Relaxed point defects in MgNb2B6 (P6/mmm)

Each is one defect in a periodic cell, named by the atoms that it adds and removes. Nearby atoms may have rearranged, and its site needn't be the most stable one. Unless it was free, the lattice is the bulk crystal's, which may come from another functional.

Cu in place of one Mg atom (B54CuMg8Nb18), relaxed in r2SCAN:
81
Lattice="7.9919 -4.6141 -3.3609 0 9.2282 -3.3609 7.9919 4.6141 3.3609" pbc="T T T"
B 7.104 3.085 -5.05
B 8.865 3.083 -5.045
B 6.224 4.608 -5.05
B 9.764 4.611 -5.027
B 7.103 6.136 -5.044
B 8.877 6.152 -5.024
Nb 7.989 -1.542 -3.362
Mg 10.654 0 -3.36
Nb 7.988 1.541 -3.361
Nb 5.325 3.074 -3.358
Nb 10.651 3.075 -3.359
Mg 7.985 4.61 -3.363
Mg 13.32 4.616 -3.359
Nb 5.328 6.147 -3.362
Nb 10.655 6.151 -3.366
Nb 2.655 7.691 -3.362
Nb 7.989 7.686 -3.36
Nb 13.335 7.698 -3.36
Mg 5.327 9.225 -3.36
Mg 10.658 9.226 -3.359
B 4.442 -1.536 -1.678
B 6.21 -1.538 -1.679
B 9.772 -1.532 -1.68
B 11.542 -1.532 -1.681
B 3.559 -0.003 -1.679
B 7.096 -0.004 -1.682
B 8.886 -0.002 -1.681
B 12.427 -0.002 -1.682
B 4.443 1.531 -1.678
B 6.211 1.528 -1.681
B 9.771 1.529 -1.679
B 11.541 1.53 -1.678
B 1.778 3.084 -1.679
B 3.548 3.082 -1.678
B 7.106 3.081 -1.68
B 8.876 3.081 -1.679
B 12.434 3.079 -1.679
B 14.202 3.077 -1.68
B 0.892 4.614 -1.678
B 4.429 4.614 -1.681
B 6.221 4.613 -1.68
B 9.76 4.613 -1.679
B 11.55 4.612 -1.679
B 15.087 4.612 -1.677
B 1.773 6.147 -1.679
B 3.545 6.147 -1.682
B 7.106 6.145 -1.679
B 8.875 6.145 -1.679
B 12.433 6.146 -1.678
B 14.202 6.145 -1.675
B 4.441 7.695 -1.681
B 6.21 7.697 -1.679
B 9.77 7.696 -1.679
B 11.539 7.693 -1.678
B 3.559 9.227 -1.68
B 7.096 9.228 -1.679
B 8.883 9.227 -1.679
B 12.423 9.225 -1.675
B 4.445 10.76 -1.682
B 6.212 10.761 -1.682
B 9.767 10.76 -1.68
B 11.538 10.759 -1.677
Cu 0.344 0.231 0.002
Nb 7.989 1.535 -0.002
Nb 13.333 1.522 0.003
Nb 2.689 1.552 0.002
Nb 5.335 3.08 0.003
Nb 10.653 3.072 0.005
Mg 7.986 4.61 0.004
Mg 13.319 4.608 0.001
Nb 10.651 6.149 0.004
Nb 5.325 6.15 -0.002
Nb 7.988 7.689 0.006
Mg 10.65 9.23 0.001
Nb 7.985 10.785 0.003
B 7.105 3.086 1.692
B 8.867 3.083 1.686
B 6.226 4.609 1.691
B 9.764 4.61 1.668
B 7.104 6.137 1.685
B 8.876 6.152 1.666

Cu in place of one Nb atom (B54CuMg9Nb17), relaxed in r2SCAN:
81
Lattice="7.9919 -4.6141 -3.3609 0 9.2282 -3.3609 7.9919 4.6141 3.3609" pbc="T T T"
B 7.105 3.083 -5.046
B 8.879 3.083 -5.046
B 6.228 4.625 -5.042
B 9.756 4.625 -5.042
B 7.108 6.16 -5.029
B 8.876 6.16 -5.029
Mg 7.992 -4.573 -3.364
Mg 5.363 -0.02 -3.364
Mg 10.62 -0.02 -3.364
Nb 7.992 1.528 -3.368
Nb 5.332 3.066 -3.362
Nb 10.652 3.066 -3.362
Mg 2.661 4.612 -3.359
Mg 7.992 4.612 -3.366
Nb 5.334 6.156 -3.371
Nb 10.65 6.156 -3.371
Nb 2.657 7.699 -3.362
Nb 13.326 7.699 -3.362
Nb 7.992 7.69 -3.32
Cu 7.992 -1.538 -3.241
B 4.455 -1.533 -1.681
B 6.225 -1.539 -1.668
B 9.759 -1.539 -1.668
B 11.528 -1.533 -1.681
B 3.558 -0.003 -1.685
B 7.109 -0.007 -1.668
B 8.875 -0.007 -1.668
B 12.426 -0.003 -1.685
B 4.446 1.534 -1.685
B 6.219 1.522 -1.681
B 9.765 1.522 -1.681
B 11.538 1.534 -1.685
B 1.76 3.074 -1.687
B 3.535 3.082 -1.687
B 7.105 3.077 -1.68
B 8.878 3.077 -1.68
B 12.449 3.082 -1.687
B 14.224 3.074 -1.687
B 0.878 4.601 -1.687
B 4.425 4.61 -1.684
B 6.214 4.608 -1.68
B 9.77 4.608 -1.68
B 11.558 4.61 -1.684
B 15.106 4.601 -1.687
B 1.772 6.135 -1.687
B 3.541 6.142 -1.684
B 7.102 6.137 -1.681
B 8.882 6.137 -1.681
B 12.442 6.142 -1.684
B 14.211 6.135 -1.687
B 4.433 7.692 -1.68
B 6.202 7.696 -1.681
B 9.782 7.696 -1.681
B 11.55 7.692 -1.68
B 3.554 9.229 -1.68
B 7.092 9.238 -1.681
B 8.892 9.238 -1.681
B 12.43 9.229 -1.68
B 4.44 10.764 -1.68
B 6.211 10.771 -1.68
B 9.773 10.771 -1.68
B 11.543 10.764 -1.68
Mg 5.326 0.001 -0.005
Mg 10.658 0.001 -0.005
Nb 2.655 1.543 -0.007
Nb 7.992 1.531 -0.01
Nb 13.329 1.543 -0.007
Nb 5.317 3.078 -0.001
Nb 10.666 3.078 -0.001
Mg 7.992 4.618 0.002
Nb 5.337 6.157 0.005
Nb 10.647 6.157 0.005
Nb 7.992 7.69 -0.041
Mg 5.331 9.226 0.002
Nb 7.992 10.756 0.005
B 7.108 3.091 1.677
B 8.876 3.091 1.677
B 6.229 4.626 1.674
B 9.755 4.626 1.674
B 7.11 6.167 1.674
B 8.874 6.167 1.674

Cu in place of one B atom (B53CuMg9Nb18), relaxed in r2SCAN:
81
Lattice="7.9919 -4.6141 -3.3609 0 9.2282 -3.3609 7.9919 4.6141 3.3609" pbc="T T T"
B 8.811 2.936 -5.041
B 7.085 3.057 -5.041
B 6.22 4.616 -5.041
Cu 9.724 4.616 -5.04
B 7.085 6.174 -5.04
B 8.81 6.296 -5.04
Nb 7.984 -1.52 -3.363
Nb 7.984 1.524 -3.356
Nb 5.33 3.079 -3.359
Mg 2.668 4.611 -3.36
Mg 7.968 4.616 -3.351
Nb 5.335 6.146 -3.359
Nb 2.684 7.654 -3.39
Nb 7.99 7.714 -3.356
Nb 13.328 7.699 -3.361
Nb 10.676 3.039 -3.329
Nb 10.676 6.192 -3.329
B 4.441 -1.525 -1.681
B 6.194 -1.517 -1.678
B 9.768 -1.485 -1.679
B 11.543 -1.532 -1.681
B 3.557 0.006 -1.674
B 7.094 0.004 -1.673
B 8.89 0.024 -1.675
B 12.434 0.001 -1.678
B 4.447 1.538 -1.679
B 6.213 1.537 -1.677
B 9.773 1.539 -1.675
B 11.547 1.529 -1.675
B 1.781 3.078 -1.683
B 3.555 3.089 -1.684
B 7.113 3.082 -1.681
B 8.882 3.083 -1.68
B 12.439 3.08 -1.68
B 14.204 3.08 -1.682
B 0.898 4.594 -1.684
B 4.442 4.616 -1.681
B 6.229 4.615 -1.679
B 9.766 4.615 -1.689
B 11.549 4.612 -1.684
B 15.086 4.613 -1.685
B 1.777 6.102 -1.68
B 3.551 6.149 -1.678
B 7.12 6.144 -1.681
B 12.433 6.143 -1.678
B 14.186 6.135 -1.68
B 8.886 6.151 -1.68
B 4.473 7.693 -1.678
B 6.231 7.686 -1.678
B 9.775 7.704 -1.678
B 11.546 7.702 -1.675
B 3.695 9.23 -1.679
B 7.103 9.23 -1.679
B 8.889 9.23 -1.679
B 12.432 9.23 -1.679
B 4.473 10.766 -1.681
B 6.231 10.774 -1.681
B 9.775 10.756 -1.68
B 11.546 10.758 -1.684
Mg 5.336 0.005 0.001
Mg 10.66 0.007 0.001
Mg 15.961 0.002 -0.008
Nb 7.998 1.544 0.002
Nb 13.321 1.538 0
Nb 2.685 1.579 -0.03
Nb 5.34 3.088 0.004
Nb 10.659 3.078 0.003
Mg 2.669 4.616 0.001
Mg 8.004 4.616 0.001
Mg 13.314 4.616 0.001
Nb 5.339 6.143 -0.001
Nb 10.659 6.155 0
Nb 7.998 7.688 0.001
Mg 5.336 9.227 0.002
Nb 7.99 10.746 -0.004
B 7.12 3.087 1.684
B 8.886 3.081 1.682
B 6.229 4.616 1.681
B 9.767 4.617 1.692
B 7.113 6.149 1.684
B 8.881 6.149 1.682
